Relaxed point defects in LaZr3N5 (C2/m)

Each is one defect in a periodic cell, named by the atoms that it adds and removes. Nearby atoms may have rearranged, and its site needn't be the most stable one. Unless it was free, the lattice is the bulk crystal's, which may come from another functional.

One N vacancy (La10N49Zr30, charge +3), loosely relaxed in r2SCAN:
89
Lattice="5.4045 8.1799 -0.0009 5.4045 -8.1799 -0.0009 -5.1221 0 -13.8469" pbc="T T T"
N 0.288 -4.919 -13.84
N 0.238 -1.602 -13.794
N -5.099 0.001 -13.815
N 0.234 1.605 -13.791
N 0.285 4.918 -13.842
Zr 1.578 -6.358 -13.166
Zr 1.571 6.354 -13.172
Zr 1.784 -3.209 -13.13
Zr 1.735 0.002 -13.109
Zr 1.78 3.212 -13.132
N 3.129 -1.63 -12.658
N 3.128 1.638 -12.657
N -2.288 -3.297 -12.646
N -2.288 3.301 -12.646
La -0.817 -1.682 -11.177
La 4.544 0.002 -11.221
La -0.818 1.686 -11.176
N 0.943 -6.55 -11.105
La 4.487 -3.252 -11.145
N 0.873 0 -11.058
La 4.487 3.256 -11.145
N 0.942 6.549 -11.107
N 0.851 -3.251 -11.036
N 0.85 3.25 -11.035
N 3.152 -4.902 -9.471
N 3.149 -1.637 -9.467
N -2.227 0 -9.524
N 3.15 1.638 -9.466
N 3.152 4.904 -9.471
Zr 1.765 -6.545 -9.252
Zr 1.763 6.549 -9.253
Zr 1.732 -3.269 -9.215
Zr 1.756 0.002 -9.24
Zr 1.732 3.274 -9.214
N 0.305 -4.914 -8.269
N 0.308 -1.637 -8.264
N 5.722 0.001 -8.28
N 0.309 1.64 -8.263
N 0.304 4.917 -8.271
Zr 4.266 -4.906 -7.712
Zr 4.287 -1.638 -7.724
Zr -1.121 0.001 -7.734
Zr 4.289 1.639 -7.723
Zr 4.266 4.908 -7.711
N 2.854 -6.545 -6.947
N 2.846 -3.272 -6.928
N 2.861 0.001 -6.898
N 2.847 3.274 -6.928
N 2.853 6.547 -6.948
Zr 1.421 -4.906 -6.132
Zr 1.422 -1.637 -6.128
Zr 6.834 0.001 -6.148
Zr 1.424 1.641 -6.127
Zr 1.421 4.909 -6.132
N 5.397 -4.904 -5.582
N 5.394 -1.633 -5.591
N -0.015 0.002 -5.61
N 5.395 1.634 -5.588
N 5.397 4.906 -5.58
Zr 3.925 -0.001 -4.657
Zr 3.97 -6.546 -4.624
Zr 3.955 -3.268 -4.593
Zr 3.954 3.269 -4.593
Zr 3.968 6.549 -4.626
N 2.551 -4.908 -4.387
N 2.547 -1.627 -4.366
N 7.957 0.004 -4.399
N 2.549 1.629 -4.366
N 2.551 4.913 -4.389
N 4.786 -6.533 -2.785
N 4.796 -3.257 -2.761
N 4.826 0.002 -2.798
N 4.796 3.262 -2.762
N 4.785 6.541 -2.787
La 6.55 -4.901 -2.679
La 6.626 -1.658 -2.732
La 6.625 1.658 -2.727
La 6.547 4.903 -2.672
La 1.134 0 -2.6
N 7.933 -3.265 -1.184
N 7.94 0 -1.194
N 7.933 3.269 -1.183
N 2.568 -1.552 -1.064
N 2.569 1.556 -1.065
Zr 4.063 0.001 -0.929
Zr 3.904 -3.226 -0.677
Zr 9.284 -1.621 -0.749
Zr 9.279 1.623 -0.749
Zr 3.904 3.231 -0.678

One N vacancy (La10N49Zr30, charge +1), loosely relaxed in r2SCAN:
89
Lattice="5.4045 8.1799 -0.0009 5.4045 -8.1799 -0.0009 -5.1221 0 -13.8469" pbc="T T T"
N 0.274 -4.921 -13.843
N 0.279 -1.623 -13.826
N 0.28 1.626 -13.825
N 0.276 4.926 -13.843
Zr 1.835 -0.004 -13.369
Zr -3.69 -1.636 -13.17
Zr -3.691 1.63 -13.171
Zr 1.737 -3.239 -13.123
Zr 1.737 3.234 -13.121
N 3.102 -1.585 -12.658
N -2.253 0.005 -12.66
N 3.1 1.588 -12.658
N -2.245 -3.249 -12.615
N -2.245 3.255 -12.616
La -1.041 -1.67 -11.25
La -0.875 -4.924 -11.162
La 4.524 -3.257 -11.152
La 4.52 0 -11.188
La -1.044 1.67 -11.243
N 0.917 -6.537 -11.07
N 0.855 -3.191 -11.064
N 0.853 3.192 -11.065
N 0.914 6.536 -11.072
N 3.164 -4.908 -9.5
N 3.143 -1.586 -9.461
N -2.214 -0.002 -9.504
N 3.142 1.589 -9.463
N 3.163 4.908 -9.5
Zr 1.708 -6.547 -9.224
Zr 1.683 -3.246 -9.237
Zr 1.685 3.247 -9.241
Zr 1.707 6.547 -9.227
Zr 1.873 0 -8.842
N 0.322 -4.904 -8.308
N 0.356 -1.609 -8.283
N 5.753 0 -8.271
N 0.356 1.613 -8.278
N 0.322 4.904 -8.305
Zr 4.222 -4.912 -7.724
Zr 4.308 -1.688 -7.699
Zr -1.146 0.001 -7.729
Zr 4.307 1.692 -7.698
Zr 4.222 4.914 -7.721
N 2.813 0.001 -6.988
N 2.846 -6.541 -6.934
N 2.85 -3.284 -6.921
N 2.85 3.286 -6.921
N 2.846 6.543 -6.935
Zr 6.854 0 -6.16
Zr 1.461 -4.911 -6.138
Zr 1.405 -1.677 -6.091
Zr 1.407 1.678 -6.09
Zr 1.462 4.912 -6.138
N 5.367 -4.919 -5.569
N 5.34 -1.638 -5.598
N 5.339 1.641 -5.599
N 5.367 4.923 -5.569
N -0.052 0.002 -5.544
Zr 3.97 -6.557 -4.613
Zr 3.99 -3.28 -4.621
Zr 4.003 0.001 -4.609
Zr 3.988 3.282 -4.621
Zr 3.969 6.56 -4.614
N 2.523 -4.909 -4.376
N 2.536 -1.627 -4.383
N 7.924 0.002 -4.38
N 2.537 1.63 -4.381
N 2.523 4.913 -4.376
N 4.786 -6.539 -2.768
N 4.793 -3.27 -2.779
N 4.815 0.002 -2.792
N 4.793 3.276 -2.78
N 4.786 6.546 -2.768
La 1.192 -3.274 -2.673
La 6.582 -1.652 -2.726
La 1.184 0.003 -2.685
La 6.582 1.655 -2.722
La 1.192 3.276 -2.68
N 7.956 -3.285 -1.162
N 2.542 -1.639 -1.195
N 7.939 0.001 -1.247
N 2.543 1.64 -1.194
N 7.956 3.283 -1.161
Zr 3.922 -3.256 -0.718
Zr 9.371 -1.688 -0.743
Zr 3.926 0.001 -0.71
Zr 9.371 1.691 -0.742
Zr 3.925 3.261 -0.719
N 0.016 0.001 0.001

One La vacancy (La9N50Zr30, charge -3), relaxed in r2SCAN:
89
Lattice="5.4045 8.1799 -0.0009 5.4045 -8.1799 -0.0009 -5.1221 0 -13.8469" pbc="T T T"
Zr -3.674 -1.612 -13.167
Zr -3.676 1.599 -13.167
Zr 1.745 -3.3 -13.137
Zr 1.742 3.291 -13.136
Zr 1.862 -0.004 -13.023
N -2.264 -3.289 -12.681
N 3.075 -1.699 -12.713
N -2.248 -0.001 -12.688
N 3.073 1.696 -12.715
N -2.264 3.287 -12.68
La 4.533 -2.945 -11.221
La -0.952 -1.714 -11.219
La -0.951 1.71 -11.22
La 4.533 2.94 -11.221
N 1.062 -6.506 -11.083
N 0.819 -3.324 -11.073
N 0.82 -0.004 -11.074
N 0.821 3.318 -11.074
N 1.063 6.501 -11.083
N 3.134 -4.906 -9.448
N 3.094 -1.7 -9.419
N -2.241 -0.002 -9.449
Zr 1.82 -0.001 -9.362
N 3.092 1.697 -9.417
N 3.133 4.902 -9.447
Zr 1.725 -6.569 -9.257
Zr 1.695 -3.307 -9.292
Zr 1.696 3.306 -9.291
Zr 1.725 6.57 -9.257
N 0.279 -4.938 -8.253
N 0.287 -1.654 -8.255
N 0.287 1.653 -8.254
N 0.279 4.937 -8.253
N 5.718 -0.001 -8.163
Zr -1.084 -0.002 -7.751
Zr 4.26 -4.907 -7.736
Zr 4.271 -1.627 -7.731
Zr 4.27 1.625 -7.73
Zr 4.26 4.904 -7.737
N 2.857 -6.538 -6.895
N 2.842 -3.285 -6.89
N 2.847 0 -6.925
N 2.843 3.284 -6.89
N 2.857 6.537 -6.894
Zr 1.437 -4.909 -6.126
Zr 1.434 -1.643 -6.143
Zr 6.838 -0.001 -6.137
Zr 1.433 1.641 -6.142
Zr 1.436 4.908 -6.126
N 5.407 -4.907 -5.585
N 5.396 -1.639 -5.572
N 0.002 -0.002 -5.599
N 5.396 1.637 -5.573
N 5.407 4.905 -5.586
Zr 3.957 -6.549 -4.613
Zr 3.969 -3.273 -4.604
Zr 3.966 -0.001 -4.594
Zr 3.971 3.27 -4.604
Zr 3.958 6.544 -4.612
N 2.549 -4.911 -4.376
N 2.551 -1.635 -4.387
N 7.963 -0.001 -4.37
N 2.551 1.637 -4.387
N 2.549 4.91 -4.376
N 4.782 -6.536 -2.804
N 4.811 -3.279 -2.8
N 4.803 0 -2.79
N 4.81 3.279 -2.799
N 4.782 6.536 -2.802
La 1.179 -3.263 -2.65
La 6.582 -1.64 -2.62
La 1.182 0 -2.607
La 6.581 1.638 -2.624
La 1.179 3.26 -2.647
N 7.914 -3.292 -1.223
N 2.557 -1.652 -1.218
N 7.942 -0.002 -1.173
N 2.56 1.644 -1.217
N 7.915 3.285 -1.224
Zr 3.92 -3.266 -0.689
Zr 9.337 -1.625 -0.711
Zr 3.993 -0.001 -0.666
Zr 9.337 1.627 -0.713
Zr 3.917 3.264 -0.689
N 0.06 -0.001 -0.186
N 5.38 -4.976 -0.013
N 5.373 -1.661 -0.016
N 5.373 1.659 -0.016
N 5.382 4.975 -0.019

One Zr vacancy (La10N50Zr29, charge -4), relaxed in r2SCAN:
89
Lattice="5.4045 8.1799 -0.0009 5.4045 -8.1799 -0.0009 -5.1221 0 -13.8469" pbc="T T T"
N 0.274 -1.634 -13.846
N 0.274 1.632 -13.846
Zr 1.749 -3.277 -13.133
Zr -3.669 -1.633 -13.12
Zr 1.741 -0.003 -13.144
Zr -3.669 1.625 -13.121
Zr 1.749 3.271 -13.132
N -2.27 -3.265 -12.664
N 3.125 -1.634 -12.66
N -2.278 0 -12.681
N 3.124 1.635 -12.661
N -2.27 3.267 -12.664
La -0.881 -4.9 -11.167
La -0.885 -1.625 -11.161
La -0.885 1.624 -11.164
La -0.88 4.898 -11.167
N 0.849 -6.544 -11.097
N 0.904 -3.286 -11.072
La 4.462 -0.001 -11.139
N 0.906 3.281 -11.071
N 0.849 6.538 -11.096
N 0.899 -0.002 -11.016
N -2.386 0 -9.645
N 3.193 -4.969 -9.482
N 3.177 -1.643 -9.467
N 3.177 1.639 -9.467
N 3.194 4.967 -9.484
Zr 1.782 -6.606 -9.259
Zr 1.782 6.607 -9.257
Zr 1.749 -3.281 -9.223
Zr 1.751 3.281 -9.222
Zr 1.617 0 -9.126
N 0.282 -4.88 -8.251
N 0.476 -1.781 -8.272
N 5.729 -0.001 -8.262
N 0.477 1.78 -8.27
N 0.281 4.876 -8.252
Zr 4.294 -5.072 -7.719
Zr 4.287 -1.707 -7.721
Zr 4.288 1.71 -7.722
Zr 4.291 5.074 -7.719
N 2.717 -6.418 -6.881
N 2.866 -3.274 -6.906
N 2.808 -0.001 -6.913
N 2.866 3.278 -6.908
N 2.712 6.418 -6.887
Zr 6.989 0.002 -6.28
Zr 1.43 -4.897 -6.14
Zr 1.391 -1.594 -6.144
Zr 1.39 1.59 -6.144
Zr 1.429 4.895 -6.141
N 5.349 -4.977 -5.577
N 5.365 -1.654 -5.581
N 5.367 1.651 -5.584
N 5.35 4.977 -5.578
N 0.089 0.001 -5.372
Zr 4.008 0 -4.659
Zr 3.965 -6.552 -4.634
Zr 3.936 -3.262 -4.625
Zr 3.935 3.263 -4.626
Zr 3.966 6.553 -4.633
N 2.559 -1.64 -4.371
N 7.96 -0.001 -4.422
N 2.561 1.64 -4.373
N 2.519 -4.883 -4.348
N 2.52 4.884 -4.349
N 4.762 -6.534 -2.778
N 4.804 -3.268 -2.787
N 4.809 0.002 -2.806
N 4.803 3.271 -2.787
N 4.762 6.537 -2.778
La 6.56 -4.918 -2.656
La 6.58 -1.641 -2.686
La 1.16 0 -2.726
La 6.579 1.641 -2.686
La 6.562 4.917 -2.657
N 7.94 -3.279 -1.192
N 2.543 -1.639 -1.203
N 7.93 -0.002 -1.192
N 2.543 1.635 -1.204
N 7.939 3.275 -1.191
Zr 3.926 -3.263 -0.711
Zr 9.334 -1.633 -0.706
Zr 3.911 0.002 -0.723
Zr 9.334 1.638 -0.707
Zr 3.925 3.268 -0.71
N 5.393 -4.911 -0.008
N 10.791 0 -0.019
N 5.393 4.91 -0.009

One interstitial N atom (La10N51Zr30, charge +1), loosely relaxed in r2SCAN:
91
Lattice="5.4045 8.1799 -0.0009 5.4045 -8.1799 -0.0009 -5.1221 0 -13.8469" pbc="T T T"
N 0.266 -4.893 -13.807
N 0.268 1.622 -13.809
Zr 1.796 -3.263 -13.3
Zr -3.767 -1.639 -13.26
Zr 1.796 -0.013 -13.298
Zr -3.658 1.659 -13.149
Zr 1.746 3.242 -13.148
N -2.29 -3.295 -12.679
N 3.105 -1.636 -12.694
N -2.291 0.026 -12.679
N 3.127 1.619 -12.632
N -2.279 3.294 -12.631
La -0.901 -4.887 -11.203
La -1.404 -1.634 -11.239
La 4.535 -0.012 -11.183
La -0.902 1.61 -11.2
La -0.87 4.921 -11.179
N 0.865 -6.469 -11.055
N 0.931 -2.822 -11.084
N 0.935 -0.444 -11.09
N 0.86 3.197 -11.055
N 1.008 6.545 -11.06
N 1.119 -1.633 -10.552
N 3.152 -4.85 -9.475
N -2.234 0.021 -9.462
N 3.156 1.579 -9.476
N 3.171 4.886 -9.464
N 3.338 -1.636 -9.416
Zr 1.705 -6.518 -9.221
Zr 1.707 3.241 -9.222
Zr 1.652 6.543 -9.143
Zr 1.81 -3.213 -9.008
Zr 1.812 -0.065 -9.014
N 0.357 -4.865 -8.286
N 5.762 0.02 -8.254
N 0.355 1.594 -8.284
N 0.356 4.886 -8.254
N 0.338 -1.635 -8.073
Zr 4.275 -4.925 -7.702
Zr -1.156 -0.006 -7.691
Zr 4.273 1.653 -7.703
Zr 4.248 4.914 -7.693
Zr 4.297 -1.634 -7.622
N 2.822 -3.282 -6.963
N 2.823 0.009 -6.962
N 2.851 -6.541 -6.915
N 2.851 3.269 -6.914
N 2.833 6.544 -6.912
Zr 1.443 -4.926 -6.114
Zr 1.386 -1.636 -6.067
Zr 6.851 0.008 -6.126
Zr 1.444 1.651 -6.117
Zr 1.447 4.897 -6.127
N 5.358 -4.916 -5.578
N 5.36 1.645 -5.577
N 5.369 -1.635 -5.542
N -0.045 0.007 -5.511
N 5.361 4.901 -5.512
Zr 3.985 -6.553 -4.613
Zr 3.977 -3.28 -4.606
Zr 3.976 0.007 -4.606
Zr 3.984 3.281 -4.613
Zr 3.954 6.544 -4.598
N 2.529 -4.902 -4.372
N 2.553 -1.636 -4.354
N 7.932 0.009 -4.362
N 2.529 1.631 -4.374
N 2.527 4.9 -4.362
N 4.789 -6.534 -2.764
N 4.789 -3.298 -2.785
N 4.789 0.03 -2.786
N 4.788 3.266 -2.764
N 4.8 6.546 -2.774
La 1.179 -3.279 -2.685
La 6.53 -1.634 -2.706
La 1.178 0.009 -2.686
La 6.6 1.647 -2.697
La 1.197 3.263 -2.699
N 7.955 -3.279 -1.222
N 2.529 -1.636 -1.207
N 7.956 0.006 -1.221
N 2.537 1.654 -1.185
N 7.943 3.255 -1.185
Zr 9.349 -1.635 -0.777
Zr 3.927 -3.254 -0.733
Zr 3.928 -0.014 -0.733
Zr 9.359 1.677 -0.733
Zr 3.957 3.233 -0.731
N 5.406 -1.634 -0.135
N 10.798 -0.011 -0.005
N 5.394 4.92 -0.006

One interstitial N atom (La10N51Zr30, charge +3), loosely relaxed in r2SCAN:
91
Lattice="5.4045 8.1799 -0.0009 5.4045 -8.1799 -0.0009 -5.1221 0 -13.8469" pbc="T T T"
N 0.279 -1.626 -13.828
N 5.684 -0.008 -13.83
N 0.243 1.675 -13.82
N 0.241 4.87 -13.817
Zr 1.702 -3.119 -13.334
Zr -3.704 1.48 -13.335
Zr 1.652 3.271 -13.164
Zr -3.653 -1.681 -13.14
Zr 1.751 0.041 -13.142
N -2.273 -3.272 -12.647
N 3.122 -1.609 -12.645
N -2.284 -0.022 -12.648
N 3.133 1.638 -12.647
N 2.775 -4.908 -12.298
N 1.72 -4.908 -11.464
La -0.924 -1.653 -11.2
La 4.484 0.014 -11.203
La 4.228 3.271 -11.189
N 1.186 -6.089 -11.116
N 1.181 -3.73 -11.117
La 4.522 -3.235 -11.118
N 0.853 -0.063 -11.056
La -0.887 1.599 -11.119
N 0.904 3.271 -11.052
N 0.858 6.607 -11.054
N 3.174 -1.648 -9.475
N -2.229 0.014 -9.475
N 3.186 1.636 -9.495
N 3.188 4.907 -9.495
N 3.205 -4.907 -9.398
Zr 1.71 -0.006 -9.224
Zr 1.679 3.273 -9.187
Zr 1.711 6.551 -9.222
Zr 1.819 -6.549 -8.965
Zr 1.821 -3.266 -8.969
N 0.359 -1.666 -8.304
N 5.766 0.032 -8.305
N 0.348 1.628 -8.28
N 0.35 4.916 -8.281
N 0.378 -4.908 -8.222
Zr 4.306 -4.906 -7.655
Zr 4.284 -1.601 -7.694
Zr -1.121 -0.033 -7.694
Zr 4.253 1.645 -7.711
Zr 4.255 4.9 -7.713
N 2.822 -6.56 -6.979
N 2.822 -3.256 -6.978
N 2.856 0.009 -6.924
N 2.856 3.273 -6.906
N 2.856 6.537 -6.923
Zr 1.388 -4.909 -6.084
Zr 1.446 -1.605 -6.114
Zr 6.851 -0.031 -6.114
Zr 1.459 1.634 -6.144
Zr 1.459 4.909 -6.143
N 5.356 -4.907 -5.565
N 5.362 -1.624 -5.581
N -0.043 -0.01 -5.58
N 5.36 1.644 -5.545
N 5.36 4.902 -5.545
Zr 3.993 -6.547 -4.628
Zr 3.992 -3.269 -4.628
Zr 3.985 0.014 -4.617
Zr 3.937 3.273 -4.639
Zr 3.986 6.531 -4.617
N 2.544 -4.907 -4.381
N 2.533 -1.636 -4.382
N 7.937 0.002 -4.382
N 2.527 1.641 -4.366
N 2.527 4.905 -4.366
N 4.785 -6.564 -2.792
N 4.785 -3.247 -2.793
N 4.798 0.004 -2.766
N 4.804 3.273 -2.767
N 4.797 6.543 -2.766
La 6.522 -4.906 -2.688
La 1.211 -3.256 -2.712
La 6.586 -1.624 -2.716
La 1.18 -0.01 -2.723
La 6.616 1.622 -2.707
N 7.972 -3.301 -1.163
N 2.532 -1.638 -1.186
N 7.939 0.004 -1.186
N 2.565 1.665 -1.165
N 7.931 3.273 -1.194
Zr 4.029 3.272 -0.911
Zr 3.897 -3.309 -0.746
Zr 9.349 -1.602 -0.732
Zr 3.944 -0.032 -0.733
Zr 9.3 1.676 -0.746
N 5.388 -4.907 -0.092

One interstitial N atom (La10N51Zr30, charge -1), loosely relaxed in r2SCAN:
91
Lattice="5.4045 8.1799 -0.0009 5.4045 -8.1799 -0.0009 -5.1221 0 -13.8469" pbc="T T T"
N 0.266 -4.91 -13.827
N 0.259 -1.647 -13.843
Zr 1.752 3.266 -13.296
Zr 1.695 -3.277 -13.165
Zr -3.712 1.63 -13.165
Zr -3.677 -1.648 -13.128
Zr 1.728 0.002 -13.131
N -2.271 -3.216 -12.687
N 3.133 1.58 -12.688
N 3.113 -1.643 -12.639
N -2.291 0.006 -12.638
N -2.289 3.271 -12.649
La 4.317 -3.222 -11.183
La -0.913 -1.654 -11.153
La 4.488 0.011 -11.156
La -1.087 1.579 -11.183
La 4.495 3.268 -11.186
N 1.968 3.272 -11.137
N 0.887 -6.559 -11.047
N 0.888 -3.265 -11.046
N 0.837 0.073 -11.048
N 0.722 3.265 -10.971
N 0.836 6.466 -11.048
N 3.141 -4.912 -9.461
N 3.127 -1.64 -9.454
N -2.278 0.001 -9.454
N 3.152 1.587 -9.405
N 3.152 4.953 -9.405
Zr 1.66 -6.543 -9.188
Zr 1.66 -3.278 -9.187
Zr 1.662 -0.001 -9.207
Zr 1.662 6.54 -9.207
Zr 1.803 3.27 -9.007
N 0.306 -1.635 -8.261
N 5.71 -0.005 -8.261
N 0.315 -4.911 -8.249
N 0.325 1.627 -8.216
N 0.326 4.913 -8.215
Zr 4.233 -4.909 -7.702
Zr 4.214 -1.641 -7.687
Zr -1.19 0.004 -7.687
Zr 4.244 1.61 -7.657
Zr 4.244 4.932 -7.657
N 2.824 -6.541 -6.904
N 2.825 -3.278 -6.904
N 2.828 -0.019 -6.879
N 2.798 3.27 -6.942
N 2.828 6.559 -6.879
Zr 1.425 -4.91 -6.12
Zr 1.429 -1.634 -6.11
Zr 6.833 -0.007 -6.111
Zr 1.404 1.614 -6.099
Zr 1.402 4.923 -6.1
N 5.33 -4.91 -5.53
N 5.337 -1.638 -5.534
N -0.069 -0.001 -5.535
N 5.332 1.633 -5.542
N 5.333 4.909 -5.542
Zr 3.958 -6.541 -4.604
Zr 3.958 -3.28 -4.603
Zr 3.959 -0.006 -4.603
Zr 3.959 3.27 -4.596
Zr 3.959 6.547 -4.604
N 2.497 -4.91 -4.353
N 7.905 0.003 -4.35
N 2.509 1.638 -4.35
N 2.509 4.903 -4.351
N 2.5 -1.641 -4.349
N 4.778 -6.546 -2.771
N 4.779 -3.272 -2.771
N 4.772 -0.004 -2.766
N 4.775 3.27 -2.774
N 4.77 6.544 -2.766
La 6.565 -4.911 -2.667
La 6.568 -1.638 -2.664
La 1.159 -0.004 -2.66
La 6.553 1.623 -2.68
La 6.553 4.915 -2.678
N 7.926 -3.276 -1.182
N 2.528 -1.625 -1.185
N 7.933 -0.017 -1.186
N 2.521 1.631 -1.18
N 7.946 3.269 -1.206
Zr 3.925 -3.236 -0.724
Zr 9.316 -1.648 -0.71
Zr 3.913 0.012 -0.709
Zr 9.33 1.602 -0.726
Zr 3.902 3.272 -0.7
N 10.787 0.007 -0.001
N 5.391 1.641 -0.021
N 5.39 4.898 -0.02

One interstitial N atom (La10N51Zr30, charge -2, atomic moments summing to 0.7 μB), loosely relaxed in r2SCAN:
91
Lattice="5.4045 8.1799 -0.0009 5.4045 -8.1799 -0.0009 -5.1221 0 -13.8469" pbc="T T T"
N 0.273 -4.886 -13.821
N 0.288 -1.658 -13.827
N 0.184 1.366 -13.237
Zr 1.705 -3.298 -13.117
Zr -3.666 -1.62 -13.132
Zr -3.636 1.639 -13.139
Zr 1.712 3.282 -13.147
Zr 1.835 -0.098 -13.03
N -2.305 -3.278 -12.656
N -2.246 3.294 -12.677
N 3.158 -1.646 -12.622
N -2.307 0.011 -12.64
N 3.15 1.645 -12.639
La 4.492 -3.266 -11.177
La -0.924 -1.631 -11.165
La 4.469 3.277 -11.183
N 0.878 -3.27 -11.06
La 4.537 0.021 -11.122
La -0.912 1.633 -11.055
N 0.89 -6.522 -11.042
N 0.889 -0.05 -10.99
N 0.882 3.31 -11.031
N 0.889 6.562 -11.046
N 3.152 -4.888 -9.454
N 3.16 -1.631 -9.457
N 3.161 1.652 -9.455
N 3.157 4.927 -9.466
N -2.254 0.01 -9.449
Zr 1.679 -6.524 -9.205
Zr 1.694 -3.255 -9.222
Zr 1.705 0.005 -9.183
Zr 1.696 3.292 -9.209
Zr 1.696 6.556 -9.212
N 0.323 -4.89 -8.268
N 0.323 -1.626 -8.257
N 5.723 0.018 -8.281
N 0.312 1.654 -8.277
N 0.324 4.924 -8.26
Zr 4.237 -4.886 -7.696
Zr 4.238 -1.621 -7.694
Zr -1.172 0.015 -7.688
Zr 4.233 1.657 -7.699
Zr 4.241 4.929 -7.702
N 2.836 -6.525 -6.913
N 2.837 -3.253 -6.912
N 2.835 0.016 -6.913
N 2.836 3.294 -6.913
N 2.835 6.562 -6.914
Zr 1.438 -4.885 -6.136
Zr 1.43 -1.619 -6.124
Zr 6.839 0.017 -6.132
Zr 1.438 1.653 -6.127
Zr 1.433 4.931 -6.131
N 5.347 -1.614 -5.566
N -0.056 0.019 -5.557
N 5.347 4.935 -5.568
N 5.353 -4.888 -5.547
N 5.358 1.656 -5.549
Zr 3.992 -6.526 -4.621
Zr 3.975 -3.247 -4.614
Zr 3.975 0.017 -4.617
Zr 3.966 3.304 -4.642
Zr 3.976 6.564 -4.603
N 2.521 -4.88 -4.376
N 2.513 -1.618 -4.36
N 7.924 0.018 -4.373
N 2.51 1.657 -4.37
N 2.511 4.94 -4.368
N 4.782 -6.528 -2.784
N 4.782 -3.251 -2.78
N 4.789 0.001 -2.796
La 6.585 1.675 -2.772
N 4.783 3.358 -2.835
N 4.794 6.579 -2.766
La 6.535 -4.888 -2.702
La 1.19 -3.24 -2.661
La 6.582 -1.602 -2.648
La 1.204 0.034 -2.642
N 7.918 -3.225 -1.205
N 2.572 -1.593 -1.169
N 2.521 1.665 -1.187
N 7.979 3.297 -1.187
N 7.917 0.014 -1.15
Zr 3.838 3.406 -0.796
Zr 3.932 -3.251 -0.694
Zr 9.37 -1.575 -0.71
Zr 3.959 0.026 -0.68
Zr 9.307 1.668 -0.687
N 5.488 1.942 -0.59
N 5.398 -8.166 -0.007
N 5.384 4.966 0

One interstitial La atom (La11N50Zr30, charge +3), loosely relaxed in r2SCAN:
91
Lattice="5.4045 8.1799 -0.0009 5.4045 -8.1799 -0.0009 -5.1221 0 -13.8469" pbc="T T T"
Zr -3.552 -1.447 -13.533
Zr 1.85 3.078 -13.536
Zr 1.709 -3.274 -13.218
Zr 1.765 -0.05 -13.139
Zr -3.643 1.682 -13.14
N -2.093 -3.268 -12.745
N -2.269 -0.03 -12.704
N 3.136 1.667 -12.707
N 3.129 -1.646 -12.639
N -2.276 3.281 -12.638
La 1.37 4.904 -11.562
La -0.851 -4.924 -11.219
La -0.852 -1.62 -11.218
N 0.879 -6.538 -11.052
N 0.88 -0.008 -11.053
La 4.427 0.03 -11.11
La -0.979 1.604 -11.112
N 0.969 -3.273 -11.015
La 3.931 -3.273 -10.991
N 0.621 3.135 -10.637
N 0.62 6.676 -10.638
N 2.962 4.907 -9.461
N 3.022 -4.908 -9.351
N 3.021 -1.638 -9.351
N -2.314 0.02 -9.382
N 3.091 1.613 -9.383
Zr 1.662 -6.527 -9.198
Zr 1.661 -0.015 -9.199
Zr 1.551 -3.271 -9.077
Zr 1.699 3.16 -8.937
Zr 1.7 6.657 -8.938
N 0.202 -4.894 -8.215
N 0.201 -1.65 -8.216
N 5.654 0.043 -8.112
N 0.248 1.593 -8.109
N 5.611 -3.272 -8.04
Zr 4.2 -4.893 -7.631
Zr 4.2 -1.651 -7.632
Zr -1.173 0.026 -7.634
Zr 4.231 1.61 -7.635
Zr 4.158 4.908 -7.646
N 2.774 -3.272 -6.86
N 2.785 3.275 -6.871
N 2.784 6.539 -6.872
N 2.789 -6.537 -6.841
N 2.789 -0.007 -6.839
Zr 1.366 -4.906 -6.084
Zr 1.367 -1.638 -6.084
Zr 6.768 0.029 -6.053
Zr 1.364 1.606 -6.05
Zr 1.317 4.908 -6.029
N 5.32 4.908 -5.564
N 5.336 -4.919 -5.513
N 5.337 -1.625 -5.513
N -0.058 -0.008 -5.52
N 5.347 1.643 -5.521
Zr 3.91 -6.532 -4.588
Zr 3.904 -3.274 -4.559
Zr 3.91 -0.015 -4.587
Zr 3.91 3.272 -4.576
Zr 3.91 6.542 -4.577
N 2.499 -4.9 -4.355
N 2.5 -1.643 -4.355
N 7.922 0.005 -4.335
N 2.518 1.633 -4.334
N 2.516 4.909 -4.322
N 4.794 -6.537 -2.786
N 4.839 -3.27 -2.79
N 4.795 -0.003 -2.785
N 4.779 3.266 -2.777
N 4.779 6.553 -2.778
La 6.59 -1.629 -2.65
La 1.142 0.025 -2.731
La 6.546 1.611 -2.734
La 1.185 3.265 -2.652
La 6.505 4.908 -2.714
N 2.602 -1.6 -1.339
N 8.007 3.235 -1.34
N 7.974 -3.273 -1.179
N 7.997 -0.037 -1.175
N 2.591 1.671 -1.173
Zr 4.028 -3.272 -0.8
Zr 4.006 0.091 -0.79
Zr 9.409 1.544 -0.792
Zr 9.338 -1.66 -0.712
Zr 3.933 3.297 -0.712
N 0.061 0.023 -0.111
N 5.464 1.613 -0.111
N 5.503 4.909 -0.102
N 5.438 -4.903 -0.043
N 5.438 -1.639 -0.045
